Relaxed structures: In0.0625Al0.9375N/Al0.8125Ga0.1875N on AlN(0001)

Each layer is strained to the substrate's lattice, and an alloy is one quasirandom cell.

A superlattice of the two layers (Al44Ga3InN48), relaxed in r2SCAN:
96
Lattice="6.204 0 0 -3.102 5.3728 0 0 0 30.2262" pbc="T T T"
N 0.001 1.792 0.661
N 3.101 1.789 0.659
N -1.549 4.478 0.661
N 1.549 4.478 0.657
Al 1.55 0.896 1.261
Al 4.654 0.896 1.258
Al 0.001 3.581 1.261
Al 3.102 3.582 1.252
N 3.102 3.582 3.145
N 1.549 0.897 3.161
N 4.655 0.896 3.16
N 0 3.58 3.161
Al 0 1.791 3.769
Al 3.102 1.796 3.752
Al -1.556 4.475 3.752
Al 1.556 4.475 3.752
N 3.102 1.801 5.646
N -1.56 4.472 5.646
N 1.56 4.472 5.646
N 0 1.791 5.682
Al 1.568 0.886 6.245
Al 4.636 0.886 6.246
Al 0 3.601 6.245
Al 3.102 3.582 6.275
N 1.671 0.826 8.125
N 4.533 0.826 8.126
N 0 3.721 8.125
N 3.102 3.582 8.208
Al 3.102 1.78 8.805
Al -1.542 4.483 8.805
Al 1.541 4.483 8.805
In 0 1.791 8.861
N 3.102 1.785 10.736
N -1.546 4.48 10.736
N 1.546 4.48 10.736
N 0 1.791 10.976
Al 3.102 3.582 11.348
Al 1.573 0.883 11.41
Al 4.631 0.883 11.409
Al 0 3.607 11.41
N 1.565 0.887 13.303
N 4.638 0.887 13.302
N 0 3.599 13.303
N 3.102 3.582 13.265
Al 0 1.791 13.867
Al 3.102 1.795 13.899
Al -1.554 4.475 13.9
Al 1.554 4.475 13.9
N -0.001 1.791 15.778
N 3.102 1.795 15.792
N -1.555 4.475 15.796
N 1.554 4.475 15.796
Al 1.549 0.897 16.384
Al 4.654 0.897 16.386
Al 0 3.579 16.389
Al 3.101 3.58 16.4
N 1.552 0.897 18.282
N 4.651 0.896 18.286
N 0 3.581 18.29
N 3.101 3.579 18.294
Al 0.001 1.788 18.884
Al 3.1 1.789 18.895
Al -1.552 4.48 18.884
Al 1.551 4.478 18.887
N 0.002 1.752 20.778
N 3.099 1.789 20.805
N -1.583 4.498 20.777
N 1.581 4.495 20.786
Al 1.548 0.894 21.407
Al 4.654 0.897 21.398
Ga -0.004 3.58 21.419
Al 3.105 3.582 21.397
N 1.517 0.876 23.317
N 4.689 0.916 23.295
N 3.138 3.602 23.295
N -0.033 3.563 23.381
Al 0.002 1.784 23.96
Ga 3.102 1.791 23.954
Al -1.556 4.483 23.96
Ga 1.559 4.482 23.964
N 0 1.787 25.868
N 3.103 1.791 25.921
N -1.555 4.479 25.868
N 1.554 4.479 25.928
Al 1.546 0.893 26.486
Al 4.659 0.899 26.496
Al -0.006 3.578 26.479
Al 3.108 3.585 26.498
N 1.549 0.894 28.386
N 4.655 0.898 28.393
N -0.003 3.58 28.382
N 3.105 3.583 28.394
Al 0.001 1.792 28.99
Al 3.101 1.79 28.986
Al -1.549 4.478 28.99
Al 1.549 4.477 28.983
